Relaxed crystal structures

Sc2MnCo3 (R-3m), relaxed in revTPSS:
{"group": "R-3m", "cell": {"a": 4.904, "c": 11.535}, "sites": [["Sc", "6c", 0, 0, 0.3742], ["Mn", "3a", 0, 0, 0], ["Co", "9d", 0.5, 0, 0.5]]}
